Relaxed surfaces of CeCo2P2 (I4/mmm)

Miller indices refer to the conventional cell with roughly a = 3.9 Å, c = 9.6 Å. A slab's termination, or an adsorbate's site, needn't be the most stable one. Unless it was free, the lattice is the bulk crystal's, which may come from another functional.

A (103) slab (6 Ce, 12 Co and 12 P atoms), relaxed in RPBE:
30
Lattice="3.9202 0 0 0 15.1607 0 0 0 21.7647" pbc="T T F"
P 1.96 5.164 8.123
P 0 12.744 8.123
Ce 0 3.007 8.39
Co 1.96 7.42 8.363
Ce 1.96 10.587 8.39
Co 0 15 8.363
P 1.96 0.773 8.468
P 0 8.353 8.468
Co 0 5.915 8.984
Co 1.96 13.495 8.984
Co 1.96 4.551 10.308
Co 0 12.132 10.308
P 1.96 2.33 10.623
P 0 9.91 10.623
Ce 0 0 10.882
Ce 1.96 7.58 10.882
P 0 5.25 11.141
P 1.96 12.831 11.141
Co 0 3.029 11.457
Co 1.96 10.609 11.457
Co 1.96 1.666 12.781
Co 0 9.246 12.781
P 0 6.807 13.296
P 1.96 14.388 13.296
Co 0 0.161 13.401
Ce 1.96 4.574 13.374
Co 1.96 7.741 13.401
Ce 0 12.154 13.374
P 0 2.417 13.642
P 1.96 9.997 13.642

A (103) slab with H added as an adsorbate (12 Ce, 24 Co, 1 H and 24 P atoms), relaxed in RPBE with the first 32 atoms held:
61
Lattice="7.8405 0 0 0 15.1607 0 0 0 21.7647" pbc="T T F"
P 1.96 5.165 6.873
P 5.88 5.165 6.873
P 0 12.745 6.873
P 3.92 12.745 6.873
Ce 0 3.008 7.14
Ce 3.92 3.008 7.14
Co 1.96 7.42 7.113
Co 5.88 7.42 7.113
Ce 1.96 10.588 7.14
Ce 5.88 10.588 7.14
Co 0 15.001 7.113
Co 3.92 15.001 7.113
P 1.96 0.774 7.218
P 5.88 0.774 7.218
P 0 8.354 7.218
P 3.92 8.354 7.218
Co 0 5.915 7.734
Co 3.92 5.915 7.734
Co 1.96 13.495 7.734
Co 5.88 13.495 7.734
Co 1.96 4.552 9.058
Co 5.88 4.552 9.058
Co 0 12.132 9.058
Co 3.92 12.132 9.058
P 1.96 2.33 9.373
P 5.88 2.33 9.373
P 0 9.91 9.373
P 3.92 9.91 9.373
Ce 0 0 9.632
Ce 3.92 0 9.632
Ce 1.96 7.58 9.632
Ce 5.88 7.58 9.632
P 0 5.242 9.891
P 3.92 5.248 9.891
P 1.957 12.851 9.889
P 5.884 12.851 9.889
Co 0 3.009 10.213
Co 3.92 3.025 10.202
Co 1.961 10.628 10.208
Co 5.879 10.628 10.208
Co 1.933 1.606 11.54
Co 5.907 1.606 11.54
Co 0 9.251 11.531
Co 3.92 9.257 11.527
P 1.957 14.443 12.001
P 5.883 14.443 12.001
Ce 1.956 4.571 12.121
Ce 5.885 4.571 12.121
P 0 6.825 12.056
P 3.92 6.806 12.054
Ce 3.92 12.164 12.121
Co 3.92 0.16 12.186
Co 1.966 7.749 12.159
Co 5.874 7.749 12.159
Ce 0 12.208 12.19
P 0 2.393 12.404
P 3.92 2.404 12.371
P 1.954 10.01 12.387
P 5.887 10.01 12.387
Co 0 0.1 12.522
H 0 14.212 13.674

A (103) slab with H added as an adsorbate (12 Ce, 24 Co, 1 H and 24 P atoms, net moment 0.2 μB), relaxed in RPBE with the first 32 atoms held:
61
Lattice="7.8405 0 0 0 15.1607 0 0 0 21.7647" pbc="T T F"
P 1.96 5.165 6.873
P 5.88 5.165 6.873
P 0 12.745 6.873
P 3.92 12.745 6.873
Ce 0 3.008 7.14
Ce 3.92 3.008 7.14
Co 1.96 7.42 7.113
Co 5.88 7.42 7.113
Ce 1.96 10.588 7.14
Ce 5.88 10.588 7.14
Co 0 15.001 7.113
Co 3.92 15.001 7.113
P 1.96 0.774 7.218
P 5.88 0.774 7.218
P 0 8.354 7.218
P 3.92 8.354 7.218
Co 0 5.915 7.734
Co 3.92 5.915 7.734
Co 1.96 13.495 7.734
Co 5.88 13.495 7.734
Co 1.96 4.552 9.058
Co 5.88 4.552 9.058
Co 0 12.132 9.058
Co 3.92 12.132 9.058
P 1.96 2.33 9.373
P 5.88 2.33 9.373
P 0 9.91 9.373
P 3.92 9.91 9.373
Ce 0 0 9.632
Ce 3.92 0 9.632
Ce 1.96 7.58 9.632
Ce 5.88 7.58 9.632
P 3.921 5.258 9.886
P 7.839 5.258 9.886
P 1.96 12.847 9.89
P 5.88 12.844 9.893
Co 3.928 3.039 10.205
Co 7.833 3.039 10.205
Co 1.96 10.613 10.201
Co 5.88 10.62 10.197
Co 5.88 1.674 11.511
Co 1.96 1.757 11.537
Co 3.921 9.27 11.532
Co 7.839 9.27 11.532
P 5.88 14.454 11.92
Co 0.032 0.202 12.128
Co 3.888 0.202 12.128
Ce 1.96 4.603 12.123
Ce 5.88 4.617 12.131
P 3.923 6.852 12.074
P 7.837 6.852 12.074
Ce 0.037 12.218 12.118
Ce 3.883 12.218 12.118
Co 1.96 7.77 12.169
Co 5.88 7.787 12.177
P 3.942 2.451 12.392
P 7.819 2.451 12.392
P 1.96 10.025 12.382
P 5.88 10.054 12.382
P 1.96 14.449 12.777
H 1.96 14.776 14.189

A (103) slab with N added as an adsorbate (12 Ce, 24 Co, 1 N and 24 P atoms, net moment 0.1 μB), relaxed in RPBE with the first 32 atoms held:
61
Lattice="7.8405 0 0 0 15.1607 0 0 0 21.7647" pbc="T T F"
P 1.96 5.165 6.873
P 5.88 5.165 6.873
P 0 12.745 6.873
P 3.92 12.745 6.873
Ce 0 3.008 7.14
Ce 3.92 3.008 7.14
Co 1.96 7.42 7.113
Co 5.88 7.42 7.113
Ce 1.96 10.588 7.14
Ce 5.88 10.588 7.14
Co 0 15.001 7.113
Co 3.92 15.001 7.113
P 1.96 0.774 7.218
P 5.88 0.774 7.218
P 0 8.354 7.218
P 3.92 8.354 7.218
Co 0 5.915 7.734
Co 3.92 5.915 7.734
Co 1.96 13.495 7.734
Co 5.88 13.495 7.734
Co 1.96 4.552 9.058
Co 5.88 4.552 9.058
Co 0 12.132 9.058
Co 3.92 12.132 9.058
P 1.96 2.33 9.373
P 5.88 2.33 9.373
P 0 9.91 9.373
P 3.92 9.91 9.373
Ce 0 0 9.632
Ce 3.92 0 9.632
Ce 1.96 7.58 9.632
Ce 5.88 7.58 9.632
P 0 5.248 9.907
P 3.92 5.25 9.908
P 1.959 12.831 9.888
P 5.881 12.831 9.888
Co 0 3.014 10.178
Co 3.92 3.031 10.216
Co 1.961 10.607 10.204
Co 5.88 10.607 10.204
Co 1.958 1.655 11.516
Co 5.882 1.655 11.516
Co 0 9.253 11.531
Co 3.92 9.269 11.526
P 0 6.906 11.929
P 3.92 6.796 12.017
Ce 0 12.175 12.127
Ce 3.92 12.171 12.124
P 1.965 14.41 12.087
P 5.876 14.41 12.087
Co 0 0.145 12.23
Co 3.92 0.18 12.181
Co 1.98 7.766 12.16
Co 5.861 7.766 12.16
P 0 2.347 12.331
Ce 1.883 4.576 12.26
Ce 5.958 4.576 12.26
P 3.92 2.435 12.393
P 1.958 10.019 12.39
P 5.883 10.019 12.39
N 0 3.724 13.296

A (103) slab (12 Ce, 24 Co and 24 P atoms), relaxed in RPBE with the first 32 atoms held:
60
Lattice="7.8405 0 0 0 15.1607 0 0 0 21.7647" pbc="T T F"
P 1.96 5.165 6.873
P 5.88 5.165 6.873
P 0 12.745 6.873
P 3.92 12.745 6.873
Ce 0 3.008 7.14
Ce 3.92 3.008 7.14
Co 1.96 7.42 7.113
Co 5.88 7.42 7.113
Ce 1.96 10.588 7.14
Ce 5.88 10.588 7.14
Co 0 15.001 7.113
Co 3.92 15.001 7.113
P 1.96 0.774 7.218
P 5.88 0.774 7.218
P 0 8.354 7.218
P 3.92 8.354 7.218
Co 0 5.915 7.734
Co 3.92 5.915 7.734
Co 1.96 13.495 7.734
Co 5.88 13.495 7.734
Co 1.96 4.552 9.058
Co 5.88 4.552 9.058
Co 0 12.132 9.058
Co 3.92 12.132 9.058
P 1.96 2.33 9.373
P 5.88 2.33 9.373
P 0 9.91 9.373
P 3.92 9.91 9.373
Ce 0 0 9.632
Ce 3.92 0 9.632
Ce 1.96 7.58 9.632
Ce 5.88 7.58 9.632
P 0 5.25 9.888
P 3.92 5.25 9.888
P 1.96 12.831 9.888
P 5.88 12.831 9.888
Co 0 3.029 10.206
Co 3.92 3.029 10.206
Co 1.96 10.609 10.206
Co 5.88 10.609 10.206
Co 1.96 1.671 11.532
Co 5.881 1.671 11.532
Co 0 9.251 11.532
Co 3.92 9.251 11.531
Ce 1.96 4.585 12.124
Ce 5.88 4.585 12.124
P 0 6.823 12.063
P 3.92 6.823 12.06
Ce 0 12.165 12.124
Ce 3.92 12.165 12.124
P 1.96 14.403 12.062
P 5.88 14.403 12.062
Co 0 0.17 12.167
Co 3.92 0.17 12.166
Co 1.96 7.75 12.166
Co 5.88 7.75 12.166
P 0 2.427 12.391
P 3.92 2.427 12.39
P 1.96 10.007 12.39
P 5.88 10.007 12.39
